Relaxed structures from a DFT study of TiF4 adsorbed on amorphous Al2O3 with 7.2 OH per nm²

They can include metastable forms and reference structures, such as a clean host or a free molecule. Learned potentials proposed many of the starting structures, and made any amorphous part.

A slab (Al36F4H14O61Ti), relaxed in r2SCAN+rVV10 with the first 52 atoms held:
116
Lattice="10.3634 0 0 -0.0736 10.699 0 0 0 29" pbc="T T F"
H 0.559 4.656 5
H 9.607 0.713 5.199
H 5.632 10.403 5.731
O 0.467 5.129 5.829
O 9.748 10.666 5.761
H 9.216 6.821 6.071
O 5.081 10.394 6.52
H 5.85 3.325 6.611
H 1.074 0.032 6.696
O 8.667 6.339 6.703
O 9.895 2.857 6.856
O 7.309 9.059 6.923
O 7.394 1.112 7.008
O 5.21 2.731 7.013
O 2.407 3.369 7.13
Al 9.449 4.684 7.081
Al 1.776 5.05 7.104
O 2.843 6.349 7.106
Al 8.641 10.293 7.097
O 1.708 0.529 7.281
Al 1.059 2.227 7.485
Al 5.694 1.061 7.626
O 7.882 4.029 7.639
O 9.609 8.793 7.656
Al 8.473 2.212 7.85
Al 5.698 9.097 7.78
Al 8.071 7.673 7.858
O 3.776 9.044 8.201
Al 3.864 3.176 8.336
O 0.419 4.942 8.326
O 9.387 0.712 8.424
Al 3.141 7.388 8.432
O 4.031 1.361 8.509
O 6.329 7.542 8.528
Al 2.936 10.63 8.5
O 5.972 10.427 8.972
Al 6.879 4.149 9.114
O 0.801 2.328 9.245
O 5.134 4.168 9.174
Al 10.305 8.272 9.16
O 1.593 7.613 9.329
O 9.011 7.104 9.36
O 7.605 2.534 9.503
O 2.728 4.054 9.619
Al 0.226 0.58 9.739
O 4.096 6.629 9.674
Al 0.954 4.024 9.782
O 1.936 10.629 9.955
O 7.274 5.504 10.122
Al 5.875 6.843 10.183
O 9.971 9.604 10.252
Al 4.009 4.947 10.604
Al 5.893 10.13 10.645
Al 8.887 5.936 10.718
O 10.039 4.537 10.933
Al 8.035 1.825 11.095
Al 2 7.264 11.072
O 9.739 1.299 11.211
O 6.375 8.454 11.202
O 4.391 10.547 11.503
O 6.873 0.589 11.574
O 2.485 5.64 11.566
O 5.233 5.974 11.613
O 0.274 7.422 11.637
Al 2.557 10.383 11.683
O 4.518 3.57 11.777
Al 10.102 9.127 11.899
O 2.757 8.521 12.053
O 2.301 1.435 12.319
O 7.712 3.103 12.276
O 8.597 5.909 12.531
O 0.903 10.221 12.514
Al 0.397 1.205 12.718
Al 3.53 2.537 12.787
Al 6.04 3.329 12.781
Al 9.63 4.336 12.801
Al 7.077 8.479 12.884
O 8.828 8.6 12.963
Al 5.366 0.217 13.05
Al 2.249 5.391 13.304
Al 5.143 6.137 13.316
O 0.128 2.861 13.356
Al 9.966 7 13.39
O 5.087 1.905 13.491
O 0.545 5.472 13.461
O 2.609 3.707 13.8
O 6.481 7.148 13.844
O 6.646 9.983 13.776
H 1.686 3.344 13.933
O 6.019 4.693 13.88
O 3.501 6.538 13.868
Al 2.857 8.323 13.929
O 3.903 9.986 13.904
O 9.49 0.761 13.999
O 1.011 7.993 14.133
Al 7.533 5.652 14.348
O 8.719 4.223 14.512
Al 9.233 2.452 14.707
Al 8.075 10.57 14.699
O 8.997 6.736 14.929
H 3.907 10.03 14.879
H 0.863 8.2 15.066
O 7.679 1.538 15.321
H 8.759 7.568 15.409
O 3.039 8.6 15.67
O 8.489 9.298 15.799
H 7.001 1.87 15.912
F 7.302 5.437 16.111
O 10.076 2.897 16.183
F 0.704 5.289 16.227
H 2.998 7.884 16.303
Ti 9.317 5.022 16.491
H 8.429 9.33 16.754
H 9.979 2.444 17.022
F 9.275 6.506 17.491
F 8.742 4.091 17.903

A slab (Al36F4H14O61Ti), relaxed in r2SCAN+rVV10 with the first 52 atoms held:
116
Lattice="10.3634 0 0 -0.0736 10.699 0 0 0 29" pbc="T T F"
H 0.559 4.656 5
H 9.607 0.713 5.199
H 5.632 10.403 5.731
O 0.467 5.129 5.829
O 9.748 10.666 5.761
H 9.216 6.821 6.071
O 5.081 10.394 6.52
H 5.85 3.325 6.611
H 1.074 0.032 6.696
O 8.667 6.339 6.703
O 9.895 2.857 6.856
O 7.309 9.059 6.923
O 7.394 1.112 7.008
O 5.21 2.731 7.013
O 2.407 3.369 7.13
Al 9.449 4.684 7.081
Al 1.776 5.05 7.104
O 2.843 6.349 7.106
Al 8.641 10.293 7.097
O 1.708 0.529 7.281
Al 1.059 2.227 7.485
Al 5.694 1.061 7.626
O 7.882 4.029 7.639
O 9.609 8.793 7.656
Al 8.473 2.212 7.85
Al 5.698 9.097 7.78
Al 8.071 7.673 7.858
O 3.776 9.044 8.201
Al 3.864 3.176 8.336
O 0.419 4.942 8.326
O 9.387 0.712 8.424
Al 3.141 7.388 8.432
O 4.031 1.361 8.509
O 6.329 7.542 8.528
Al 2.936 10.63 8.5
O 5.972 10.427 8.972
Al 6.879 4.149 9.114
O 0.801 2.328 9.245
O 5.134 4.168 9.174
Al 10.305 8.272 9.16
O 1.593 7.613 9.329
O 9.011 7.104 9.36
O 7.605 2.534 9.503
O 2.728 4.054 9.619
Al 0.226 0.58 9.739
O 4.096 6.629 9.674
Al 0.954 4.024 9.782
O 1.936 10.629 9.955
O 7.274 5.504 10.122
Al 5.875 6.843 10.183
O 9.971 9.604 10.252
Al 4.009 4.947 10.604
Al 5.892 10.134 10.646
Al 8.888 5.939 10.724
O 10.035 4.534 10.936
Al 8.037 1.825 11.094
Al 1.998 7.26 11.07
O 9.742 1.302 11.208
O 6.377 8.462 11.204
O 4.392 10.547 11.51
O 6.874 0.593 11.574
O 2.481 5.638 11.564
O 5.228 5.977 11.609
O 0.269 7.406 11.636
Al 2.558 10.378 11.681
O 4.526 3.565 11.766
Al 10.102 9.114 11.898
O 2.756 8.517 12.052
O 2.303 1.425 12.319
O 7.727 3.107 12.275
O 8.588 5.893 12.546
O 0.902 10.211 12.512
Al 0.396 1.193 12.71
Al 3.535 2.532 12.774
Al 6.046 3.326 12.78
Al 9.611 4.319 12.803
Al 7.079 8.496 12.888
O 8.831 8.579 12.959
Al 5.374 0.217 13.06
Al 2.241 5.389 13.301
Al 5.14 6.141 13.31
O 0.148 2.856 13.357
Al 9.961 6.991 13.406
O 5.088 1.906 13.487
O 0.534 5.456 13.472
H 1.633 3.332 13.795
O 2.58 3.693 13.767
O 6.475 7.16 13.831
O 6.667 10.001 13.79
O 6.018 4.699 13.86
O 3.496 6.532 13.869
Al 2.859 8.317 13.929
O 3.926 9.966 13.911
O 9.48 0.763 13.978
O 1.014 7.98 14.131
Al 7.529 5.664 14.325
O 8.695 4.194 14.533
Al 9.268 2.433 14.732
Al 8.083 10.587 14.738
H 3.936 9.995 14.887
O 9.001 6.723 14.95
H 0.876 8.186 15.066
O 7.736 1.55 15.396
H 8.747 7.549 15.43
O 3.02 8.599 15.673
O 8.484 9.299 15.82
F 7.237 5.492 16.066
H 7.241 1.857 16.16
O 10.116 2.826 16.225
H 0.689 3.033 16.217
F 0.613 5.179 16.306
H 3.027 7.881 16.305
Ti 9.19 4.902 16.505
H 8.655 9.414 16.755
F 8.34 3.829 17.639
F 9.159 6.277 17.632

A slab (Al36F4H14O61Ti), relaxed in r2SCAN+rVV10 with the first 52 atoms held:
116
Lattice="10.3634 0 0 -0.0736 10.699 0 0 0 29" pbc="T T F"
H 0.559 4.656 5
H 9.607 0.713 5.199
H 5.632 10.403 5.731
O 0.467 5.129 5.829
O 9.748 10.666 5.761
H 9.216 6.821 6.071
O 5.081 10.394 6.52
H 5.85 3.325 6.611
H 1.074 0.032 6.696
O 8.667 6.339 6.703
O 9.895 2.857 6.856
O 7.309 9.059 6.923
O 7.394 1.112 7.008
O 5.21 2.731 7.013
O 2.407 3.369 7.13
Al 9.449 4.684 7.081
Al 1.776 5.05 7.104
O 2.843 6.349 7.106
Al 8.641 10.293 7.097
O 1.708 0.529 7.281
Al 1.059 2.227 7.485
Al 5.694 1.061 7.626
O 7.882 4.029 7.639
O 9.609 8.793 7.656
Al 8.473 2.212 7.85
Al 5.698 9.097 7.78
Al 8.071 7.673 7.858
O 3.776 9.044 8.201
Al 3.864 3.176 8.336
O 0.419 4.942 8.326
O 9.387 0.712 8.424
Al 3.141 7.388 8.432
O 4.031 1.361 8.509
O 6.329 7.542 8.528
Al 2.936 10.63 8.5
O 5.972 10.427 8.972
Al 6.879 4.149 9.114
O 0.801 2.328 9.245
O 5.134 4.168 9.174
Al 10.305 8.272 9.16
O 1.593 7.613 9.329
O 9.011 7.104 9.36
O 7.605 2.534 9.503
O 2.728 4.054 9.619
Al 0.226 0.58 9.739
O 4.096 6.629 9.674
Al 0.954 4.024 9.782
O 1.936 10.629 9.955
O 7.274 5.504 10.122
Al 5.875 6.843 10.183
O 9.971 9.604 10.252
Al 4.009 4.947 10.604
Al 5.905 10.12 10.64
Al 8.886 5.949 10.69
O 10.032 4.557 10.924
Al 8.03 1.813 11.084
Al 1.999 7.252 11.087
O 9.749 1.301 11.226
O 6.39 8.455 11.202
O 4.41 10.535 11.492
O 6.907 0.552 11.574
O 2.476 5.631 11.598
O 5.24 5.973 11.616
O 0.273 7.418 11.66
Al 2.579 10.388 11.682
O 4.49 3.586 11.8
Al 10.115 9.122 11.896
O 2.759 8.52 12.052
O 2.312 1.448 12.25
O 7.649 3.129 12.177
O 8.594 5.946 12.497
O 0.916 10.206 12.531
Al 0.455 1.182 12.71
Al 6.015 3.352 12.774
Al 9.618 4.377 12.753
Al 3.496 2.56 12.851
Al 7.084 8.533 12.886
Al 5.365 0.235 13.041
O 8.836 8.63 12.97
O 0.255 2.924 13.222
Al 5.133 6.157 13.32
Al 2.254 5.367 13.363
O 5.101 1.914 13.479
H 1.159 3.264 13.548
O 0.522 5.487 13.505
Al 9.967 7.035 13.458
O 2.596 3.712 13.849
O 6.49 7.169 13.804
O 6.664 10.037 13.808
O 6.056 4.732 13.903
O 3.502 6.566 13.877
Al 2.864 8.34 13.932
O 3.876 10.016 13.876
O 9.498 0.918 13.99
Al 7.635 5.652 14.091
O 1.001 8.014 14.168
O 8.643 4.148 14.326
Al 8.098 10.672 14.697
Al 9.254 2.551 14.786
H 3.79 10.19 14.83
O 8.859 6.739 14.938
F 2.079 1.467 15.064
H 0.878 8.313 15.079
H 8.587 7.587 15.349
O 7.783 1.602 15.477
O 3.023 8.616 15.675
O 8.515 9.399 15.796
H 6.993 1.924 15.918
O 0.143 2.955 15.992
Ti 2.321 3.019 16.031
F 4.109 3.002 16.018
F 2.014 4.808 16.16
H 3.007 7.87 16.275
H 10.293 3.805 16.396
H 8.922 9.599 16.64
F 2.195 2.509 17.712
